Relaxed structures from a DFT study of a regular C-C bond near the interface of SiO2 on the polar faces of 4H-SiC (model 4)

They can include metastable forms and reference structures, such as a clean host or a free molecule. Learned potentials proposed many of the starting structures, and made any amorphous part.

A reaction's end (C92H10O63Si118), relaxed in r2SCAN:
283
Lattice="11.0972 0 0 -0.4268 11.089 0 -0.2095 -0.4619 25.8273" pbc="T T T"
C 8.887 4.115 0.648
C 10.214 9.21 0.553
C 1.647 0.388 0.708
C 9.739 1.118 0.717
C 6.715 1.914 0.686
C 0.764 3.325 0.709
C 7.178 9.96 0.684
C 4.182 10.66 0.74
C 3.77 2.57 0.827
C 5.922 4.712 0.81
C 2.947 5.529 0.776
C -0.044 6.274 0.759
C 8.046 7.028 0.79
C 5.071 7.731 0.824
C 2.184 8.555 0.761
Si 6.316 0.148 1.255
Si 0.352 1.603 1.341
Si 8.452 2.367 1.298
Si 10.595 4.564 1.341
Si 1.68 6.782 1.301
Si 9.77 7.516 1.306
Si 0.805 9.742 1.307
Si 8.921 10.455 1.257
Si 3.35 0.836 1.373
Si 2.48 3.812 1.353
Si 7.628 5.3 1.372
Si 4.645 6.002 1.361
Si 6.771 8.234 1.38
Si 5.446 3.052 1.514
Si 3.842 8.966 1.512
C 6.348 0.124 3.195
C 0.362 1.594 3.231
C 8.47 2.344 3.211
C 10.602 4.553 3.235
C 1.661 6.785 3.217
C 9.764 7.519 3.215
C 0.794 9.72 3.212
C 8.911 10.457 3.182
C 3.354 0.841 3.263
C 5.476 3.055 3.348
C 2.489 3.808 3.253
C 7.624 5.289 3.262
C 4.654 6.013 3.263
C 6.774 8.252 3.264
C 3.808 8.981 3.345
Si 9.749 1.099 3.838
Si -0.054 6.286 3.845
Si 10.182 9.234 3.846
Si 7.201 9.981 3.845
Si 1.64 0.357 3.863
Si 6.778 1.828 3.883
Si 3.758 2.568 3.908
Si 0.782 3.319 3.866
Si 8.902 4.057 3.871
Si 5.923 4.793 3.909
Si 2.93 5.537 3.862
Si 8.06 7.02 3.87
Si 5.084 7.738 3.912
Si 2.074 8.493 3.88
Si 4.227 10.721 3.892
C 9.747 1.098 5.739
C 2.926 5.537 5.75
C -0.062 6.278 5.739
C 10.178 9.237 5.74
C 7.196 9.979 5.745
C 1.641 0.359 5.752
C 6.775 1.832 5.772
C 3.771 2.572 5.781
C 0.782 3.315 5.752
C 8.901 4.051 5.76
C 5.921 4.794 5.783
C 8.051 7.014 5.759
C 5.07 7.748 5.785
C 2.067 8.496 5.762
C 4.218 10.718 5.774
Si 8.05 0.604 6.401
Si 5.065 1.346 6.411
Si 2.061 2.088 6.392
Si 10.176 2.818 6.393
Si 7.2 3.558 6.407
Si 4.205 4.301 6.389
Si 1.215 5.041 6.372
Si 9.329 5.778 6.383
Si 6.344 6.518 6.407
Si 3.353 7.26 6.389
Si 0.358 8.003 6.382
Si 8.471 8.744 6.38
Si 5.495 9.482 6.403
Si 2.503 10.223 6.389
Si 10.601 10.961 6.379
C -0.069 -0.122 8.274
C 8.044 0.604 8.299
C 5.064 1.341 8.305
C 2.063 2.097 8.278
C 10.174 2.816 8.298
C 7.199 3.558 8.305
C 4.207 4.295 8.27
C 1.213 5.04 8.259
C 9.321 5.776 8.276
C 6.329 6.516 8.291
C 3.35 7.257 8.276
C 0.354 8.003 8.276
C 8.464 8.743 8.276
C 5.489 9.481 8.304
C 2.501 10.223 8.281
Si 1.645 0.375 8.891
Si 9.743 1.091 8.935
Si 6.768 1.836 8.939
Si 3.776 2.575 8.898
Si 0.782 3.328 8.913
Si 8.907 4.055 8.932
Si 5.907 4.786 8.911
Si 2.925 5.522 8.88
Si -0.066 6.265 8.885
Si 8.033 7.01 8.892
Si 5.052 7.755 8.918
Si 2.072 8.492 8.891
Si 10.169 9.246 8.891
Si 7.197 9.974 8.935
Si 4.204 10.705 8.938
C 2.926 5.507 10.748
C 1.647 0.386 10.762
C 9.732 1.087 10.843
C 6.765 1.838 10.836
C 3.777 2.568 10.771
C 0.778 3.334 10.811
C 8.909 4.06 10.838
C 5.898 4.78 10.794
C -0.063 6.263 10.759
C 8.024 7.008 10.761
C 5.045 7.757 10.813
C 2.069 8.486 10.768
C 10.171 9.249 10.77
C 7.194 9.976 10.839
C 4.199 10.699 10.847
Si 9.749 7.506 11.329
Si 3.35 0.872 11.438
Si 0.351 1.601 11.408
Si 5.456 3.054 11.445
Si 2.509 3.781 11.415
Si 7.599 5.283 11.418
Si 4.613 6.02 11.398
Si 1.655 6.741 11.357
Si 6.763 8.248 11.432
Si 0.797 9.745 11.353
Si 6.338 0.116 11.485
Si 8.466 2.342 11.486
Si 10.614 4.576 11.493
Si 3.748 8.967 11.478
Si 8.9 10.439 11.512
C 9.742 7.503 13.146
C 1.689 6.686 13.202
C 0.834 9.788 13.193
C 0.327 1.605 13.267
C 2.619 3.661 13.318
C 7.56 5.272 13.303
C 4.591 6.022 13.271
C 6.769 8.242 13.326
C 6.333 0.12 13.389
C 3.379 1.019 13.365
C 8.441 2.358 13.408
C 5.299 3.01 13.361
C 3.724 8.964 13.446
C 10.641 4.599 13.504
C 8.905 10.409 13.538
C 3.763 2.575 13.784
Si 8.091 7.012 13.825
Si 1.635 0.404 13.859
Si 5.805 4.769 13.901
Si 2.925 5.451 13.884
Si -0.007 6.472 13.94
Si 5.079 7.702 13.932
Si 1.894 8.418 13.927
Si 10.338 9.098 13.94
Si 9.745 1.105 13.983
Si 6.71 1.864 14.02
Si 0.848 3.274 13.961
Si 8.854 4.109 14.027
Si 4.174 10.739 13.971
Si 7.124 9.937 14.071
H 3.754 2.581 14.875
C 0.372 8.011 15.155
O 8.429 6.98 15.436
O 1.385 0.383 15.508
O 5.649 4.897 15.531
O 2.815 5.41 15.52
O 5.364 7.502 15.547
O 9.972 1.22 15.625
O 6.897 1.949 15.649
O 0.86 2.985 15.608
O 4.221 10.593 15.611
O 8.61 4.351 15.656
O 6.76 9.881 15.704
Si 0.381 1.515 16.16
H 0.373 8.07 16.236
Si 8.456 5.749 16.497
Si 5.61 6.207 16.51
H 3.068 0.811 16.563
Si 5.437 10.22 16.626
O 3.478 1.631 16.857
H 2.759 2.241 17.051
Si 2.905 5.5 17.131
Si 6.738 1.871 17.257
O 7.043 6.027 17.3
O 9.785 5.76 17.408
O 1.447 6.1 17.537
O 4.305 6.281 17.477
O 6.186 0.397 17.565
O 0.517 1.456 17.746
O 5.692 3.002 17.709
O 4.882 9.196 17.776
O 3.223 4.122 17.933
O 8.075 1.945 18.2
Si -0.02 6.226 18.241
O -0.334 7.786 18.576
Si 4.522 3.481 18.705
Si 0.243 0.899 19.238
O 10.507 10.405 19.168
Si 4.591 9.639 19.324
O 3.946 -0.245 19.456
O 3.831 2.341 19.575
O 0.053 5.261 19.56
Si -0.006 8.97 19.631
O 10.137 1.808 19.843
Si 8.511 1.969 19.776
O 5.363 4.407 19.762
O 1.596 9.033 19.77
O 5.972 10.028 20.008
O 1.62 0.994 20.081
Si 3.239 1.001 20.191
O 2.259 6.492 20.233
O 4.04 8.391 20.209
O 7.899 3.38 20.343
Si 2.54 8.042 20.636
O 7.985 0.769 20.75
Si 1.098 5.473 20.762
Si 6.441 3.903 20.876
O 8.259 9.27 20.935
O -0.508 8.497 21.097
Si 7.082 10.354 21.092
O 1.825 4.17 21.399
O 5.822 2.597 21.602
O 8.594 6.749 21.734
O 3.655 1.069 21.771
Si 9.164 8.263 21.801
O 6.579 5.123 21.923
O 0.407 6.189 22.04
O 2.154 8.224 22.216
Si 4.582 2.159 22.519
O 6.565 10.076 22.608
Si 7.518 6.11 22.771
Si 2.456 4.376 22.899
O 3.794 3.509 22.952
Si 1.402 7.031 23.04
O 2.626 5.957 23.306
O 6.655 7.381 23.387
O 9.191 8.571 23.407
Si 6.259 8.949 23.737
O 5.211 1.539 23.889
O 8.274 5.189 23.915
O 7.658 2.558 24.048
O 4.651 9.03 23.951
O 2.976 -0.349 24.143
O 1.011 1.435 24.108
O 10.127 3.244 24.094
O 1.475 3.933 24.079
O -0.015 10.063 24.075
O 0.336 7.471 24.18
Si 10.378 8.684 24.517
Si 8.664 3.731 24.585
Si 1.48 0.004 24.68
Si 0.482 2.846 24.689
Si 6.277 2.278 24.86
Si 3.474 9.622 24.874
O 7.048 9.472 25.057
O 5.744 3.837 25.218
O 2.461 8.324 25.199
H 9.534 0.666 25.444
H 2.775 5.076 25.513
H -0.258 5.794 25.491
H 7.796 6.566 25.528
H 3.626 2.119 25.56
H 4.803 7.274 25.558

A reaction's end (C92H10O63Si118), relaxed in r2SCAN:
283
Lattice="11.0972 0 0 -0.4268 11.089 0 -0.2095 -0.4619 25.8273" pbc="T T T"
C 8.887 4.117 0.644
C 10.217 9.211 0.555
C 1.648 0.39 0.708
C 9.74 1.12 0.715
C 6.715 1.915 0.684
C 0.764 3.326 0.707
C 7.178 9.962 0.679
C 4.183 10.662 0.74
C 3.771 2.571 0.825
C 5.923 4.714 0.808
C 2.948 5.53 0.775
C -0.042 6.275 0.758
C 8.048 7.029 0.787
C 5.072 7.733 0.822
C 2.184 8.557 0.763
Si 6.317 0.15 1.252
Si 0.353 1.605 1.34
Si 8.452 2.369 1.294
Si 10.596 4.565 1.338
Si 1.681 6.784 1.301
Si 9.771 7.517 1.306
Si 0.807 9.744 1.309
Si 8.922 10.456 1.254
Si 3.351 0.838 1.372
Si 2.481 3.814 1.351
Si 7.63 5.301 1.369
Si 4.646 6.003 1.359
Si 6.772 8.236 1.376
Si 5.447 3.054 1.512
Si 3.844 8.968 1.511
C 6.35 0.126 3.193
C 0.364 1.595 3.23
C 8.471 2.346 3.209
C 10.603 4.554 3.232
C 1.663 6.787 3.216
C 9.765 7.521 3.214
C 0.796 9.722 3.212
C 8.912 10.459 3.179
C 3.355 0.843 3.262
C 5.477 3.057 3.346
C 2.491 3.81 3.251
C 7.625 5.291 3.26
C 4.656 6.015 3.261
C 6.776 8.254 3.261
C 3.81 8.983 3.345
Si 9.75 1.101 3.836
Si -0.053 6.288 3.843
Si 10.184 9.236 3.845
Si 7.202 9.983 3.843
Si 1.642 0.359 3.862
Si 6.78 1.83 3.881
Si 3.759 2.571 3.906
Si 0.783 3.321 3.865
Si 8.904 4.059 3.869
Si 5.925 4.795 3.907
Si 2.932 5.539 3.86
Si 8.062 7.022 3.868
Si 5.086 7.74 3.91
Si 2.076 8.495 3.879
Si 4.229 10.724 3.89
C 9.749 1.1 5.737
C 2.928 5.539 5.748
C -0.06 6.28 5.737
C 10.18 9.239 5.739
C 7.198 9.982 5.743
C 1.643 0.362 5.751
C 6.777 1.834 5.771
C 3.773 2.574 5.78
C 0.784 3.317 5.75
C 8.903 4.053 5.758
C 5.923 4.796 5.782
C 8.053 7.017 5.757
C 5.073 7.751 5.783
C 2.07 8.498 5.761
C 4.221 10.721 5.772
Si 8.052 0.606 6.399
Si 5.067 1.348 6.409
Si 2.063 2.091 6.391
Si 10.178 2.821 6.391
Si 7.202 3.56 6.405
Si 4.208 4.304 6.388
Si 1.217 5.044 6.371
Si 9.331 5.78 6.381
Si 6.346 6.52 6.405
Si 3.355 7.262 6.388
Si 0.36 8.005 6.38
Si 8.473 8.747 6.379
Si 5.497 9.484 6.402
Si 2.505 10.225 6.388
Si 10.604 10.964 6.378
C -0.066 -0.119 8.273
C 8.047 0.607 8.298
C 5.066 1.343 8.304
C 2.066 2.099 8.278
C 10.177 2.819 8.297
C 7.201 3.56 8.304
C 4.21 4.298 8.27
C 1.216 5.043 8.258
C 9.324 5.778 8.274
C 6.331 6.518 8.29
C 3.353 7.26 8.275
C 0.357 8.005 8.275
C 8.467 8.745 8.275
C 5.493 9.484 8.303
C 2.504 10.226 8.28
Si 1.648 0.377 8.889
Si 9.746 1.094 8.933
Si 6.771 1.839 8.938
Si 3.779 2.578 8.898
Si 0.785 3.331 8.912
Si 8.91 4.058 8.93
Si 5.91 4.788 8.91
Si 2.927 5.524 8.88
Si -0.063 6.268 8.883
Si 8.036 7.013 8.89
Si 5.055 7.758 8.916
Si 2.074 8.495 8.889
Si 10.172 9.248 8.89
Si 7.2 9.976 8.933
Si 4.207 10.708 8.936
C 2.929 5.509 10.748
C 1.651 0.389 10.761
C 9.735 1.09 10.84
C 6.768 1.84 10.836
C 3.781 2.57 10.771
C 0.782 3.339 10.809
C 8.912 4.063 10.835
C 5.9 4.781 10.795
C -0.06 6.267 10.758
C 8.028 7.011 10.76
C 5.049 7.759 10.811
C 2.072 8.489 10.766
C 10.175 9.253 10.769
C 7.199 9.978 10.837
C 4.203 10.701 10.846
Si 9.752 7.509 11.328
Si 3.354 0.874 11.438
Si 0.355 1.605 11.405
Si 5.459 3.056 11.447
Si 2.513 3.784 11.416
Si 7.602 5.285 11.417
Si 4.615 6.022 11.398
Si 1.658 6.743 11.356
Si 6.767 8.25 11.43
Si 0.8 9.749 11.353
Si 6.343 0.117 11.482
Si 8.47 2.345 11.484
Si 10.616 4.58 11.492
Si 3.751 8.968 11.474
Si 8.905 10.444 11.51
C 9.745 7.507 13.146
C 1.692 6.689 13.201
C 0.838 9.793 13.194
C 0.333 1.612 13.261
C 2.622 3.663 13.32
C 7.563 5.275 13.301
C 4.594 6.025 13.271
C 6.773 8.245 13.324
C 6.34 0.12 13.387
C 3.383 1.02 13.368
C 8.446 2.362 13.405
C 5.301 3.009 13.368
C 3.727 8.964 13.44
C 10.642 4.604 13.499
C 8.912 10.414 13.538
C 3.764 2.573 13.794
Si 8.094 7.014 13.824
Si 1.635 0.412 13.858
Si 5.808 4.773 13.901
Si 2.927 5.454 13.887
Si -0.005 6.475 13.939
Si 5.082 7.704 13.928
Si 1.896 8.42 13.926
Si 10.342 9.102 13.94
Si 9.755 1.113 13.985
Si 6.719 1.864 14.014
Si 0.849 3.281 13.961
Si 8.857 4.113 14.026
Si 4.18 10.736 13.96
Si 7.135 9.938 14.066
H 3.744 2.588 14.887
C 0.375 8.014 15.154
O 8.428 6.983 15.436
O 1.388 0.406 15.506
O 5.649 4.902 15.53
O 2.813 5.412 15.521
O 5.365 7.512 15.546
O 9.988 1.239 15.617
O 6.911 1.939 15.646
O 0.86 3.01 15.603
O 4.239 10.581 15.6
O 8.606 4.355 15.654
O 6.781 9.876 15.707
Si 0.396 1.548 16.174
H 0.375 8.07 16.236
Si 8.451 5.752 16.497
Si 5.602 6.212 16.509
H 2.884 0.602 16.608
Si 5.449 10.185 16.615
Si 2.891 5.499 17.134
O 3.221 1.254 17.234
Si 6.722 1.868 17.248
O 7.036 6.03 17.298
H 4.117 0.957 17.413
O 9.775 5.761 17.413
O 6.143 0.393 17.546
O 1.435 6.112 17.529
O 4.295 6.285 17.469
O 5.572 2.926 17.637
O 0.435 1.469 17.755
O 4.87 9.188 17.774
O 3.192 4.145 17.966
O 8.026 1.963 18.219
Si -0.026 6.224 18.244
O -0.341 7.782 18.586
Si 4.483 3.479 18.698
Si 0.233 0.893 19.24
O 10.51 10.394 19.173
Si 4.61 9.609 19.338
O 4.003 -0.252 19.532
O 3.847 2.343 19.608
O 0.051 5.253 19.559
Si 0.003 8.965 19.635
O 5.403 4.386 19.707
Si 8.495 1.966 19.793
O 1.608 9.027 19.761
O 10.114 1.778 19.868
O 6.03 9.942 19.971
O 1.614 0.982 20.079
Si 3.23 1 20.199
O 2.254 6.483 20.232
O 4.049 8.362 20.212
O 7.911 3.382 20.367
Si 2.541 8.032 20.634
O 7.929 0.771 20.746
Si 1.095 5.463 20.761
Si 6.441 3.905 20.867
O 8.31 9.309 20.959
O -0.485 8.484 21.107
Si 7.087 10.339 21.087
O 1.827 4.164 21.402
O 5.81 2.613 21.603
O 8.587 6.763 21.725
O 3.627 1.087 21.788
Si 9.183 8.265 21.81
O 6.568 5.139 21.899
O 0.407 6.178 22.043
O 2.154 8.219 22.212
Si 4.572 2.167 22.522
O 6.544 10.058 22.591
Si 7.512 6.113 22.759
Si 2.455 4.378 22.903
O 3.797 3.521 22.967
Si 1.401 7.028 23.037
O 2.627 5.959 23.308
O 6.649 7.376 23.388
O 9.196 8.559 23.418
Si 6.251 8.942 23.734
O 5.21 1.541 23.886
O 8.267 5.185 23.898
O 7.658 2.555 24.045
O 4.644 9.024 23.952
O 2.976 -0.347 24.143
O 1.008 1.435 24.107
O 10.126 3.245 24.091
O 1.472 3.936 24.082
O -0.014 10.062 24.075
O 0.341 7.469 24.181
Si 10.385 8.681 24.522
Si 8.661 3.732 24.578
Si 1.48 0.006 24.679
Si 0.48 2.847 24.688
Si 6.276 2.279 24.857
Si 3.472 9.623 24.875
O 7.042 9.476 25.049
O 5.747 3.839 25.216
O 2.459 8.326 25.201
H 9.536 0.669 25.442
H 2.775 5.078 25.512
H -0.256 5.796 25.49
H 7.8 6.567 25.524
H 3.627 2.121 25.559
H 4.802 7.276 25.557

A reaction's end (C92H10O63Si118), relaxed in r2SCAN:
283
Lattice="11.0972 0 0 -0.4268 11.089 0 -0.2095 -0.4619 25.8273" pbc="T T T"
C 8.885 4.116 0.643
C 10.213 9.211 0.554
C 1.646 0.389 0.707
C 9.738 1.119 0.716
C 6.712 1.913 0.684
C 0.762 3.325 0.708
C 7.176 9.96 0.685
C 4.18 10.662 0.738
C 3.768 2.571 0.826
C 5.921 4.712 0.807
C 2.946 5.53 0.775
C -0.043 6.274 0.759
C 8.046 7.028 0.787
C 5.071 7.733 0.822
C 2.182 8.556 0.762
Si 6.315 0.148 1.254
Si 0.352 1.604 1.342
Si 8.451 2.367 1.295
Si 10.595 4.564 1.339
Si 1.68 6.784 1.303
Si 9.77 7.516 1.306
Si 0.805 9.743 1.309
Si 8.92 10.455 1.257
Si 3.349 0.838 1.373
Si 2.479 3.813 1.354
Si 7.628 5.3 1.369
Si 4.644 6.003 1.36
Si 6.77 8.234 1.38
Si 5.445 3.053 1.513
Si 3.842 8.968 1.511
C 6.349 0.126 3.193
C 0.366 1.596 3.231
C 8.472 2.346 3.208
C 10.605 4.554 3.233
C 1.664 6.788 3.218
C 9.767 7.521 3.214
C 0.798 9.723 3.214
C 8.913 10.458 3.18
C 3.356 0.844 3.263
C 5.478 3.057 3.346
C 2.492 3.81 3.253
C 7.626 5.291 3.258
C 4.656 6.016 3.262
C 6.776 8.253 3.262
C 3.81 8.985 3.345
Si 9.752 1.101 3.836
Si -0.051 6.288 3.845
Si 10.186 9.236 3.846
Si 7.202 9.982 3.842
Si 1.645 0.361 3.866
Si 6.78 1.83 3.882
Si 3.76 2.571 3.91
Si 0.786 3.321 3.869
Si 8.906 4.059 3.868
Si 5.925 4.796 3.908
Si 2.933 5.539 3.864
Si 8.064 7.022 3.867
Si 5.085 7.741 3.912
Si 2.078 8.496 3.882
Si 4.23 10.725 3.894
C 9.755 1.101 5.734
C -0.055 6.281 5.739
C 10.185 9.241 5.738
C 7.198 9.982 5.74
C 1.649 0.364 5.756
C 6.779 1.835 5.77
C 3.777 2.576 5.784
C 0.79 3.317 5.755
C 8.909 4.054 5.755
C 5.925 4.799 5.781
C 2.931 5.539 5.753
C 8.058 7.019 5.753
C 5.072 7.755 5.784
C 2.074 8.5 5.765
C 4.223 10.724 5.776
Si 8.058 0.605 6.392
Si 5.069 1.351 6.416
Si 2.071 2.093 6.402
Si 10.184 2.822 6.392
Si 7.208 3.562 6.4
Si 4.21 4.304 6.394
Si 1.222 5.044 6.378
Si 9.336 5.782 6.378
Si 6.349 6.527 6.399
Si 3.357 7.261 6.395
Si 0.365 8.006 6.382
Si 8.476 8.75 6.375
Si 5.497 9.488 6.405
Si 2.509 10.227 6.395
Si 10.61 10.966 6.378
C -0.055 -0.116 8.271
C 8.058 0.604 8.283
C 5.071 1.348 8.314
C 2.079 2.102 8.295
C 10.185 2.82 8.296
C 7.209 3.564 8.292
C 4.217 4.3 8.278
C 1.222 5.041 8.265
C 9.329 5.783 8.27
C 6.338 6.534 8.276
C 3.355 7.256 8.286
C 0.363 8.007 8.275
C 8.471 8.753 8.267
C 5.491 9.49 8.309
C 2.509 10.227 8.289
Si 1.656 0.379 8.902
Si 9.754 1.092 8.926
Si 6.79 1.835 8.919
Si 3.792 2.583 8.929
Si 0.792 3.33 8.925
Si 8.915 4.06 8.922
Si 5.923 4.806 8.889
Si 2.931 5.517 8.898
Si -0.058 6.27 8.883
Si 8.043 7.023 8.879
Si 5.057 7.762 8.921
Si 2.079 8.495 8.898
Si 10.177 9.253 8.883
Si 7.203 9.981 8.931
Si 4.207 10.715 8.953
C 8.037 7.031 10.745
C 1.661 0.391 10.775
C 9.745 1.084 10.828
C 6.804 1.832 10.797
C 3.82 2.584 10.828
C 0.789 3.331 10.825
C 8.919 4.068 10.823
C 5.927 4.817 10.754
C 2.932 5.494 10.775
C -0.054 6.27 10.757
C 5.047 7.763 10.816
C 2.076 8.488 10.776
C 10.177 9.258 10.757
C 7.195 9.985 10.835
C 4.198 10.713 10.872
Si 9.758 7.519 11.318
Si 0.352 1.595 11.415
Si 5.561 3.092 11.395
Si 7.623 5.312 11.398
Si 4.624 6.02 11.398
Si 1.664 6.74 11.367
Si 6.765 8.257 11.428
Si 0.798 9.745 11.35
Si 6.344 0.132 11.487
Si 3.353 0.89 11.484
Si 8.495 2.343 11.472
Si 2.515 3.764 11.47
Si 10.616 4.585 11.483
Si 3.752 8.976 11.492
Si 8.902 10.441 11.502
C 9.75 7.514 13.132
C 5.714 3.143 13.24
C 1.695 6.671 13.213
C 0.794 9.736 13.188
C 0.314 1.583 13.273
C 7.615 5.344 13.276
C 4.597 6.008 13.273
C 6.762 8.249 13.321
C 6.325 0.151 13.397
C 3.269 0.937 13.418
C 8.52 2.359 13.392
C 2.481 3.644 13.399
H 4.711 2.885 13.49
C 10.591 4.631 13.479
C 3.719 8.975 13.463
C 8.893 10.399 13.522
Si 8.113 7.047 13.815
Si 1.555 0.313 13.875
Si 5.915 4.847 13.88
Si 2.925 5.425 13.903
Si -0.014 6.477 13.932
Si 5.069 7.705 13.935
Si 1.886 8.404 13.938
Si 10.316 9.082 13.941
Si 9.749 1.082 13.982
Si 6.828 1.879 14.008
Si 0.705 3.3 13.969
Si 8.848 4.137 14.005
Si 4.157 10.76 14.014
Si 7.11 9.944 14.06
C 3.066 2.322 14.202
H 2.247 2.105 14.858
O 4.073 2.534 15.188
C 0.355 8.002 15.161
O 8.438 7.008 15.432
O 1.332 0.378 15.529
O 5.727 4.943 15.511
O 2.834 5.441 15.535
O 9.922 1.144 15.635
O 6.998 1.935 15.641
O 0.657 3.012 15.626
O 8.603 4.375 15.634
O 5.343 7.521 15.557
O 4.223 10.612 15.647
O 6.761 9.863 15.694
H 3.648 2.88 15.983
Si 0.313 1.497 16.184
H 0.354 8.05 16.243
Si 8.467 5.769 16.485
Si 5.634 6.228 16.512
Si 5.448 10.2 16.627
Si 2.922 5.512 17.138
Si 6.76 1.847 17.23
O 7.066 6.059 17.311
O 9.805 5.753 17.385
O 4.335 6.261 17.499
O 6.236 0.369 17.564
O 5.589 2.895 17.604
O 1.469 6.105 17.563
O 0.481 1.447 17.765
O 3.233 4.08 17.849
O 4.896 9.179 17.784
O 8.048 1.997 18.224
Si -0.014 6.217 18.239
O -0.344 7.772 18.58
Si 4.505 3.439 18.66
Si 0.22 0.88 19.25
O 10.483 10.387 19.175
Si 4.583 9.618 19.325
O 3.928 -0.271 19.446
O 3.776 2.281 19.47
O 0.048 5.247 19.557
Si -0.02 8.956 19.634
O 5.38 4.341 19.7
Si 8.501 1.973 19.796
O 1.582 9.017 19.773
O 10.122 1.792 19.865
O 5.949 10.021 20.028
O 1.595 0.959 20.099
Si 3.213 0.971 20.18
O 2.252 6.475 20.241
O 4.029 8.369 20.206
O 7.91 3.385 20.381
Si 2.528 8.028 20.636
O 7.959 0.768 20.751
Si 1.085 5.459 20.764
Si 6.435 3.894 20.865
O 8.249 9.272 20.941
O 10.576 8.481 21.101
Si 7.068 10.351 21.1
O 1.817 4.157 21.4
O 5.801 2.594 21.582
O 3.647 1.081 21.75
O 8.572 6.746 21.728
Si 9.149 8.256 21.804
O 6.54 5.135 21.892
O 0.396 6.175 22.043
O 2.142 8.215 22.215
Si 4.573 2.158 22.515
O 6.559 10.077 22.617
Si 7.49 6.104 22.758
O 3.79 3.508 22.95
Si 2.449 4.371 22.9
Si 1.391 7.024 23.039
O 2.618 5.952 23.303
O 6.636 7.377 23.381
O 9.183 8.56 23.41
Si 6.249 8.945 23.74
O 5.207 1.537 23.88
O 8.243 5.175 23.895
O 4.641 9.031 23.948
O 7.654 2.549 24.044
O 2.97 -0.346 24.139
O 0.997 1.431 24.106
O 10.122 3.25 24.09
O 1.473 3.927 24.082
O -0.02 10.058 24.072
O 0.329 7.465 24.18
Si 10.373 8.68 24.517
Si 8.655 3.728 24.579
Si 1.473 0.002 24.679
Si 0.474 2.844 24.69
Si 6.272 2.274 24.858
Si 3.466 9.624 24.874
O 7.042 9.462 25.058
O 5.74 3.834 25.215
O 2.453 8.327 25.198
H 9.536 0.666 25.443
H 2.773 5.078 25.512
H -0.256 5.795 25.491
H 7.798 6.568 25.524
H 3.623 2.121 25.56
H 4.802 7.276 25.557
